Relaxed surfaces of Zr3Ga5 (Cmcm)

Miller indices refer to the conventional cell with roughly a = 8.9 Å, b = 7.1 Å, c = 9.0 Å. A slab's termination, or an adsorbate's site, needn't be the most stable one. Unless it was free, the lattice is the bulk crystal's, which may come from another functional.

A (001) slab (10 Ga and 6 Zr atoms), relaxed in RPBE with the first 8 atoms held:
16
Lattice="5.7428 0 0 -1.2282 5.6099 0 0 0 22.3355" pbc="T T F"
Ga 2.414 0.007 10.247
Ga -0.509 2.359 10.247
Ga 2.183 2.713 10.247
Zr 3.9 4.846 10.247
Ga 0.832 1.033 12.088
Zr 3.689 1.653 12.541
Zr 0.825 3.957 12.541
Ga 3.683 4.576 12.995
Ga 3.528 4.384 7.439
Ga 0.772 0.959 7.956
Zr 3.638 1.551 8.143
Zr 0.737 3.886 8.143
Zr 0.641 0.797 14.825
Ga 3.412 0.126 14.995
Ga -0.607 3.36 14.995
Ga 2.395 2.976 15.207

A (001) slab (10 Ga and 6 Zr atoms), relaxed in RPBE with the first 8 atoms held:
16
Lattice="5.7428 0 0 -1.2282 5.6099 0 0 0 22.3355" pbc="T T F"
Ga 2.395 2.976 5.879
Ga 3.412 0.126 6.091
Ga -0.607 3.36 6.091
Zr 0.641 0.797 6.26
Ga 3.683 4.576 8.091
Zr 3.689 1.653 8.544
Zr 0.825 3.957 8.544
Ga 0.832 1.033 8.997
Ga 2.367 0.033 10.831
Ga -0.474 2.319 10.831
Ga 2.187 2.718 10.781
Zr 3.907 4.855 10.889
Zr 3.637 1.567 12.924
Zr 0.753 3.888 12.924
Ga 0.778 0.966 13.149
Ga 3.533 4.391 13.667

A (001) slab with F added as an adsorbate (1 F, 10 Ga and 6 Zr atoms), relaxed in RPBE with the first 8 atoms held:
17
Lattice="5.7428 0 0 -1.2282 5.6099 0 0 0 22.3355" pbc="T T F"
Ga 3.528 4.384 6.189
Ga 0.772 0.959 6.706
Zr 3.638 1.551 6.893
Zr 0.737 3.886 6.893
Ga 2.414 0.007 8.997
Ga -0.509 2.359 8.997
Ga 2.183 2.713 8.997
Zr 3.9 4.846 8.997
Ga 0.816 1.015 10.991
Zr 3.68 1.56 11.16
Zr 0.736 3.929 11.16
Ga 3.612 4.488 11.781
Ga 4.966 3.078 13.566
Ga 1.945 5.51 13.566
Ga 2.223 2.763 13.713
Zr 0.413 0.513 14.035
F 0.24 0.295 15.927

A (001) slab with F added as an adsorbate (1 F, 10 Ga and 6 Zr atoms), relaxed in RPBE with the first 8 atoms held:
17
Lattice="5.7428 0 0 -1.2282 5.6099 0 0 0 22.3355" pbc="T T F"
Ga 2.395 2.976 5.879
Ga 3.412 0.126 6.091
Ga -0.607 3.36 6.091
Zr 0.641 0.797 6.26
Ga 3.683 4.576 8.091
Zr 3.689 1.653 8.544
Zr 0.825 3.957 8.544
Ga 0.832 1.033 8.997
Ga -0.492 2.285 10.82
Ga 2.16 2.737 10.753
Ga 2.451 0.036 10.861
Zr 3.961 4.822 10.903
Ga 0.887 0.925 12.932
Zr 0.623 3.802 12.975
Zr 3.622 1.992 13.06
Ga 3.08 4.911 13.613
F 4.984 3.045 14.472

A (001) slab (10 Ga and 6 Zr atoms), relaxed in RPBE with the first 8 atoms held:
16
Lattice="5.7428 0 0 -1.2282 5.6099 0 0 0 22.3355" pbc="T T F"
Ga 3.528 4.384 6.189
Ga 0.772 0.959 6.706
Zr 3.638 1.551 6.893
Zr 0.737 3.886 6.893
Ga 2.414 0.007 8.997
Ga -0.509 2.359 8.997
Ga 2.183 2.713 8.997
Zr 3.9 4.846 8.997
Ga 0.826 1.026 10.9
Zr 3.687 1.624 11.192
Zr 0.797 3.949 11.192
Ga 3.652 4.538 11.817
Zr 0.598 0.743 13.631
Ga 3.384 0.157 13.758
Ga -0.571 3.338 13.758
Ga 2.376 2.953 13.854
